Relaxed structures: amorphous Ti50La30Hf20 oxide

A learned potential made each cell by melting and quenching, and DFT then relaxed it at 0 K.

A cell of the glass, with its volume free (Hf7La10O63Ti17), relaxed in r2SCAN+rVV10:
97
Lattice="10.8669 0 0 0 10.8669 0 0 0 10.8669" pbc="T T T"
O 2.791 2.836 0.02
O 1.898 5.274 0.265
O 9.363 8.339 0.316
O 10.327 4.883 0.384
O 7.762 6.039 0.486
O 4.302 7.724 0.646
O 10.208 10.747 0.636
Ti 3.57 5.995 0.668
Ti 8.153 9.875 0.709
O 1.156 9.007 0.803
Hf 0.99 3.463 0.904
Ti 3.521 1.409 1.009
Hf 8.551 4.223 0.984
O 6.666 9.025 1.129
O 3.556 10.399 1.114
O 6.694 3.203 1.241
O 9.945 2.5 1.33
La 0.289 6.721 1.567
O 1.535 1.395 1.659
O 4.751 5.158 1.715
Ti 0.833 10.593 1.934
Hf 3.336 8.7 2.214
O 2.518 6.844 2.341
O 8.109 10.761 2.32
O 4.311 2.055 2.434
La 6.484 7.092 2.386
O 1.012 4.208 2.711
O 8.807 4.611 2.945
Hf 5.213 3.738 3.075
O 1.965 9.754 3.212
O 10.55 10.827 3.341
O 4.798 8.397 3.501
O 8.428 8.368 3.562
O 6.324 5.332 3.835
O 0.057 7.139 3.853
Ti 8.696 10.272 3.925
La 10.795 2.644 4.051
O 6.73 2.917 4.249
O 3.785 3.989 4.448
Ti 7.923 4.579 4.563
O 8.888 1.203 4.692
O 2.011 1.641 4.787
Ti 9.578 7.651 4.92
La 2.073 6.094 4.977
O 6.969 10.532 5.026
Ti 7.234 1.477 5.276
O 8.352 6.281 5.329
La 1.154 10.283 5.282
O 9.35 3.767 5.436
O 9.713 9.438 5.512
Ti 2.974 2.842 5.683
O 2.421 8.268 5.773
La 5.218 8.967 5.751
O 1.663 4.028 6.028
O 5.401 6.631 6.315
O 4.766 2.01 6.386
O 0.003 7.014 6.385
O 3.409 10.374 6.426
O 7.079 4.475 6.636
O 7.392 8.288 6.715
O 10.725 1.631 6.869
Ti 7.142 6.5 6.905
O 7.514 1.836 7.021
Ti 5.785 3.31 7.305
O 4.344 4.41 7.403
O 2.708 6.439 7.545
Ti 4.003 0.562 7.718
O 2.465 1.918 7.731
La 9.262 3.623 7.742
La 8.176 10.264 7.652
Hf 2.467 8.585 7.782
O 0.932 10.059 7.834
O 5.67 10.715 7.914
Ti 4.512 6.33 8.069
Ti 10.678 6.705 8.095
Ti 0.764 1.079 8.217
O 8.803 6.036 8.21
O 4.386 8.228 8.213
O 0.246 4.976 8.366
O 6.407 6.567 8.704
O 9.606 8.291 8.681
La 2.36 4.182 8.808
O 3.136 10.425 9.027
O 9.976 0.219 9.123
O 6.02 3.054 9.054
O 1.128 7.758 9.173
O 7.393 9.16 9.606
O 0.288 2.345 9.696
Hf 8.049 7.259 9.73
O 4.091 5.647 9.772
Hf 10.837 9.319 9.944
O 8.465 3.002 10.088
La 5.083 9.616 10.156
O 7.798 0.686 10.638
Ti 9.635 1.531 10.612
Ti 6.572 2.191 10.59
O 5.071 1.193 10.717

A cell of the glass, with its volume free (Hf6La12O66Ti18), relaxed in r2SCAN+rVV10:
102
Lattice="10.9506 0 0 0 10.9506 0 0 0 10.9506" pbc="T T T"
O 1.605 8.043 0.037
Ti 6.703 0.567 0.422
O 4.633 0.365 0.647
Ti 8.091 7.157 0.594
Ti 10.765 8.456 0.668
Ti 2.259 6.414 0.83
Ti 3.284 1.467 0.88
Ti 7.624 3.854 0.891
O 4.177 6.629 0.915
La 10.505 1.045 1.148
O 8.847 8.837 1.057
O 0.867 3.237 1.181
Ti 10.476 4.616 1.226
O 8.727 5.552 1.16
O 1.937 0.477 1.504
O 9.271 3.184 1.483
Ti 4.432 4.568 1.503
O 0.375 6.454 1.501
La 4.835 9.053 1.451
O 6.762 2.311 1.583
O 6.313 5.012 1.729
O 3.746 2.884 2.003
O 6.868 7.674 1.958
O 2.679 5.173 2.243
O 6.796 10.823 2.209
O 10.874 8.866 2.59
O 2.389 7.723 2.902
Ti 6.262 6.311 3.104
O 10.513 4.973 3.254
La 8.385 9.429 3.34
O 8.933 0.973 3.417
Ti 7.023 1.614 3.38
O 4.129 10.295 3.351
La 1.746 3.339 3.581
O 4.758 5.13 3.583
Hf 0.382 6.982 3.613
O 0.511 1.055 3.668
O 5.037 7.626 3.73
La 1.805 10.075 3.805
Ti 3.388 6.474 3.874
O 7.637 3.221 4.148
O 7.655 5.894 4.122
O 5.383 1.996 4.234
O 1.715 5.734 4.545
Hf 9.159 4.355 4.645
Ti 4.683 0.298 4.741
O 6.815 0.095 4.788
O 9.689 7.246 4.83
Ti 10.122 1.179 4.916
O 2.944 0.935 5.071
O 10.588 3.015 5.101
O 0.997 8.305 5.248
O 7.205 8.535 5.318
O 9.631 10.238 5.39
O 2.979 3.568 5.624
O 3.767 6.779 5.687
La 5.54 4.028 5.808
Ti 8.048 6.935 5.901
Hf 5.292 8.096 6.026
O 4.602 10.007 6.117
O 8.598 1.541 6.211
Ti 7.981 10.804 6.227
O 8.778 5.109 6.439
O 6.384 6.307 6.393
Ti 10.723 8.114 6.652
O 0.674 0.928 6.775
Hf 2.43 2.021 6.75
La 2.189 5.558 6.978
O 0.096 6.51 7.353
O 8.828 7.838 7.372
O 4.118 1.765 7.686
O 6.477 3.227 7.714
O 7.095 10.761 7.799
O 1.549 3.45 7.988
O 4.301 4.762 8.005
O 5.507 8.32 7.961
O 0.403 9.104 8.083
O 9.565 0.009 8.156
O 2.724 7.445 8.338
Ti 0.4 0.156 8.439
La 8.222 1.989 8.65
La 4.856 10.52 8.687
La 9.173 5.724 8.779
O 2.292 10.613 8.759
Hf 4.929 3.104 9.04
Ti 2.162 8.798 9.331
La 4.829 6.65 9.411
La 8.498 9.392 9.431
O 0.208 1.652 9.706
O 6.08 1.568 9.804
Hf 1.306 3.381 9.959
O 7.227 6.944 10.001
O 7.824 3.915 10.093
O 3.849 8.892 10.147
O 3.084 2.36 10.201
O 10.589 4.561 10.274
O 2.256 5.258 10.434
O 9.768 7.389 10.359
O 6.461 9.835 10.602
O 4.946 4.263 10.731
O 10.834 9.977 10.655
O 8.443 0.706 10.777
